Relaxed structures: P63/mmc GaS(0001) on Fm-3m SnTe(110)

10 cells of GaS(0001) on 4 of SnTe(110), with [1-100] along [001]; the film is strained by +2.2% and +0.2% in the plane and −0.4% along its normal. The learned potential PET-MAD placed the film on the substrate, for up to three pairs of terminations. DFT then relaxed up to 6 Å on each side of the interface, with the rest of the substrate held and the rest of the film rigid, and the same atoms of each slab alone.

The interface (60 Ga, 60 S, 40 Sn and 40 Te atoms), relaxed in r2SCAN+rVV10:
200
Lattice="0 6.3372 0 -17.9243 0 0 0 0 57.6" pbc="T T F"
Te -15.687 6.263 7.145
Te -11.206 6.263 7.145
Te -6.725 6.263 7.145
Te -2.244 6.263 7.145
Sn -15.684 3.332 7.241
Sn -11.203 3.332 7.241
Sn -6.722 3.332 7.241
Sn -2.241 3.332 7.241
Sn -17.922 6.334 9.178
Sn -13.441 6.334 9.178
Sn -8.96 6.334 9.178
Sn -4.479 6.334 9.178
Te -13.446 3.12 9.252
Te -8.965 3.12 9.252
Te -4.484 3.12 9.252
Te -0.003 3.12 9.252
Te -15.684 0 11.63
Te -11.203 0 11.63
Te -6.722 0 11.63
Te -2.24 0 11.63
Sn -15.684 3.169 11.63
Sn -11.203 3.169 11.63
Sn -6.722 3.169 11.63
Sn -2.24 3.169 11.63
Sn -13.443 0 13.87
Sn -8.962 0 13.87
Sn -4.481 0 13.87
Sn 0 0 13.87
Te -13.443 3.169 13.87
Te -8.962 3.169 13.87
Te -4.481 3.169 13.87
Te 0 3.169 13.87
Te -15.684 0 16.111
Te -11.203 0 16.111
Te -6.722 0 16.111
Te -2.24 0 16.111
Sn -15.684 3.169 16.111
Sn -11.203 3.169 16.111
Sn -6.722 3.169 16.111
Sn -2.24 3.169 16.111
Sn -13.443 0 18.351
Sn -8.962 0 18.351
Sn -4.481 0 18.351
Sn 0 0 18.351
Te -13.443 3.169 18.351
Te -8.962 3.169 18.351
Te -4.481 3.169 18.351
Te 0 3.169 18.351
Te -15.684 0 20.592
Te -11.203 0 20.592
Te -6.722 0 20.592
Te -2.24 0 20.592
Sn -15.684 3.169 20.592
Sn -11.203 3.169 20.592
Sn -6.722 3.169 20.592
Sn -2.24 3.169 20.592
Sn -13.443 6.197 22.715
Sn -8.962 6.197 22.715
Sn -4.48 6.203 22.713
Sn 0 6.202 22.713
Te -13.443 3.2 22.762
Te -8.963 3.201 22.763
Te -4.481 3.198 22.76
Te 0 3.197 22.759
Te -15.684 0.029 25.135
Te -11.203 0.028 25.132
Te -6.721 0.029 25.133
Te -2.24 0.03 25.139
Sn -15.678 3.138 25.194
Sn -11.201 3.135 25.199
Sn -6.727 3.136 25.196
Sn -2.241 3.14 25.193
Sn -13.446 6.117 27.148
Sn -8.961 6.117 27.147
Te -17.922 3.216 27.203
Te -13.44 3.203 27.212
Te -8.964 3.2 27.216
Te -4.485 3.212 27.205
Sn -4.48 6.117 27.153
Sn 0 6.118 27.155
S -14.675 1.745 30.501
S -7.485 1.749 30.492
S -3.901 1.734 30.524
S -0.33 1.731 30.53
S -11.081 1.756 30.481
S -16.451 4.929 30.489
S -12.866 4.94 30.524
S -9.29 4.942 30.53
S -5.709 4.932 30.498
S -2.118 4.924 30.476
Ga -14.668 3.85 31.547
Ga -3.907 3.852 31.54
Ga -0.326 3.853 31.538
Ga -16.453 0.679 31.575
Ga -12.869 0.706 31.565
Ga -9.288 0.71 31.563
Ga -5.706 0.686 31.572
Ga -2.118 0.666 31.581
Ga -11.08 3.848 31.557
Ga -7.491 3.849 31.551
Ga -16.456 0.686 34.005
Ga -12.871 0.693 34
Ga -9.287 0.694 33.999
Ga -5.702 0.688 34.003
Ga -2.117 0.683 34.008
Ga -14.665 3.857 33.993
Ga -11.079 3.854 33.998
Ga -7.494 3.856 33.995
Ga -3.909 3.86 33.989
Ga -0.325 3.86 33.988
S -14.664 1.756 35.048
S -11.079 1.756 35.048
S -7.494 1.756 35.048
S -3.909 1.756 35.048
S -0.325 1.756 35.048
S -16.456 4.925 35.048
S -12.871 4.925 35.048
S -9.287 4.925 35.048
S -5.702 4.925 35.048
S -2.117 4.925 35.048
S -16.459 0.686 38.204
S -12.874 0.686 38.204
S -9.289 0.686 38.204
S -5.705 0.686 38.204
S -2.12 0.686 38.204
S -14.667 3.855 38.204
S -11.082 3.855 38.204
S -7.497 3.855 38.204
S -3.912 3.855 38.204
S -0.327 3.855 38.204
Ga -14.666 1.754 39.26
Ga -11.082 1.754 39.26
Ga -7.497 1.754 39.26
Ga -3.912 1.754 39.26
Ga -0.327 1.754 39.26
Ga -16.459 4.923 39.26
Ga -12.874 4.923 39.26
Ga -9.289 4.923 39.26
Ga -5.704 4.923 39.26
Ga -2.119 4.923 39.26
Ga -14.663 1.749 41.7
Ga -11.079 1.749 41.7
Ga -7.494 1.749 41.7
Ga -3.909 1.749 41.7
Ga -0.324 1.749 41.7
Ga -16.456 4.918 41.7
Ga -12.871 4.918 41.7
Ga -9.286 4.918 41.7
Ga -5.701 4.918 41.7
Ga -2.116 4.918 41.7
S -16.456 0.681 42.755
S -12.871 0.681 42.755
S -9.286 0.681 42.755
S -5.701 0.681 42.755
S -2.116 0.681 42.755
S -14.663 3.85 42.755
S -11.079 3.85 42.755
S -7.494 3.85 42.755
S -3.909 3.85 42.755
S -0.324 3.85 42.755
S -14.667 1.759 45.912
S -11.082 1.759 45.912
S -7.497 1.759 45.912
S -3.913 1.759 45.912
S -0.328 1.759 45.912
S -16.46 4.927 45.912
S -12.875 4.927 45.912
S -9.29 4.927 45.912
S -5.705 4.927 45.912
S -2.12 4.927 45.912
Ga -16.458 0.69 46.968
Ga -12.873 0.69 46.968
Ga -9.288 0.69 46.968
Ga -5.703 0.69 46.968
Ga -2.118 0.69 46.968
Ga -14.665 3.859 46.968
Ga -11.08 3.859 46.968
Ga -7.495 3.859 46.968
Ga -3.911 3.859 46.968
Ga -0.326 3.859 46.968
Ga -16.46 0.695 49.414
Ga -12.875 0.695 49.414
Ga -9.29 0.695 49.414
Ga -5.705 0.695 49.414
Ga -2.121 0.695 49.414
Ga -14.668 3.863 49.414
Ga -11.083 3.863 49.414
Ga -7.498 3.863 49.414
Ga -3.913 3.863 49.414
Ga -0.328 3.863 49.414
S -14.667 1.763 50.476
S -11.082 1.763 50.476
S -7.498 1.763 50.476
S -3.913 1.763 50.476
S -0.328 1.763 50.476
S -16.46 4.931 50.476
S -12.875 4.931 50.476
S -9.29 4.931 50.476
S -5.705 4.931 50.476
S -2.12 4.931 50.476

The strained slab of P63/mmc GaS(0001) alone (60 Ga and 60 S atoms), relaxed in r2SCAN+rVV10:
120
Lattice="0 6.3372 0 -17.9243 0 0 0 0 33.6" pbc="T T F"
S -14.664 1.771 6.823
S -11.08 1.771 6.823
S -7.495 1.771 6.823
S -3.91 1.771 6.823
S -0.325 1.771 6.823
S -16.457 4.939 6.823
S -12.872 4.939 6.823
S -9.287 4.939 6.823
S -5.702 4.939 6.823
S -2.117 4.939 6.823
Ga -16.457 0.703 7.876
Ga -12.872 0.703 7.876
Ga -9.287 0.703 7.876
Ga -5.702 0.703 7.876
Ga -2.118 0.703 7.876
Ga -14.665 3.872 7.876
Ga -11.08 3.872 7.876
Ga -7.495 3.872 7.876
Ga -3.91 3.872 7.876
Ga -0.325 3.872 7.876
Ga -16.457 0.702 10.316
Ga -12.872 0.702 10.316
Ga -9.288 0.702 10.316
Ga -5.703 0.702 10.316
Ga -2.118 0.702 10.316
Ga -14.665 3.871 10.316
Ga -11.08 3.871 10.316
Ga -7.495 3.871 10.316
Ga -3.91 3.871 10.316
Ga -0.325 3.871 10.316
S -14.665 1.77 11.369
S -11.08 1.77 11.369
S -7.495 1.77 11.369
S -3.91 1.77 11.369
S -0.326 1.77 11.369
S -16.457 4.939 11.369
S -12.873 4.939 11.369
S -9.288 4.939 11.369
S -5.703 4.939 11.369
S -2.118 4.939 11.369
S -16.46 0.7 14.524
S -12.875 0.7 14.524
S -9.29 0.7 14.524
S -5.706 0.7 14.524
S -2.121 0.7 14.524
S -14.668 3.869 14.524
S -11.083 3.869 14.524
S -7.498 3.869 14.524
S -3.913 3.869 14.524
S -0.328 3.869 14.524
Ga -14.668 1.768 15.58
Ga -11.083 1.768 15.58
Ga -7.498 1.768 15.58
Ga -3.913 1.768 15.58
Ga -0.328 1.768 15.58
Ga -16.46 4.937 15.58
Ga -12.875 4.937 15.58
Ga -9.29 4.937 15.58
Ga -5.705 4.937 15.58
Ga -2.121 4.937 15.58
Ga -14.664 1.763 18.02
Ga -11.08 1.763 18.02
Ga -7.495 1.763 18.02
Ga -3.91 1.763 18.02
Ga -0.325 1.763 18.02
Ga -16.457 4.932 18.02
Ga -12.872 4.932 18.02
Ga -9.287 4.932 18.02
Ga -5.702 4.932 18.02
Ga -2.117 4.932 18.02
S -16.457 0.695 19.075
S -12.872 0.695 19.075
S -9.287 0.695 19.075
S -5.702 0.695 19.075
S -2.117 0.695 19.075
S -14.664 3.864 19.075
S -11.08 3.864 19.075
S -7.495 3.864 19.075
S -3.91 3.864 19.075
S -0.325 3.864 19.075
S -14.668 1.772 22.233
S -11.084 1.772 22.233
S -7.499 1.772 22.233
S -3.914 1.772 22.233
S -0.329 1.772 22.233
S -16.461 4.941 22.233
S -12.876 4.941 22.233
S -9.291 4.941 22.233
S -5.706 4.941 22.233
S -2.121 4.941 22.233
Ga -16.459 0.704 23.288
Ga -12.874 0.704 23.288
Ga -9.289 0.704 23.288
Ga -5.704 0.704 23.288
Ga -2.119 0.704 23.288
Ga -14.666 3.873 23.288
Ga -11.082 3.873 23.288
Ga -7.497 3.873 23.288
Ga -3.912 3.873 23.288
Ga -0.327 3.873 23.288
Ga -16.461 0.708 25.734
Ga -12.876 0.708 25.734
Ga -9.291 0.708 25.734
Ga -5.707 0.708 25.734
Ga -2.122 0.708 25.734
Ga -14.669 3.877 25.734
Ga -11.084 3.877 25.734
Ga -7.499 3.877 25.734
Ga -3.914 3.877 25.734
Ga -0.329 3.877 25.734
S -14.668 1.776 26.796
S -11.084 1.776 26.796
S -7.499 1.776 26.796
S -3.914 1.776 26.796
S -0.329 1.776 26.796
S -16.461 4.945 26.796
S -12.876 4.945 26.796
S -9.291 4.945 26.796
S -5.706 4.945 26.796
S -2.122 4.945 26.796
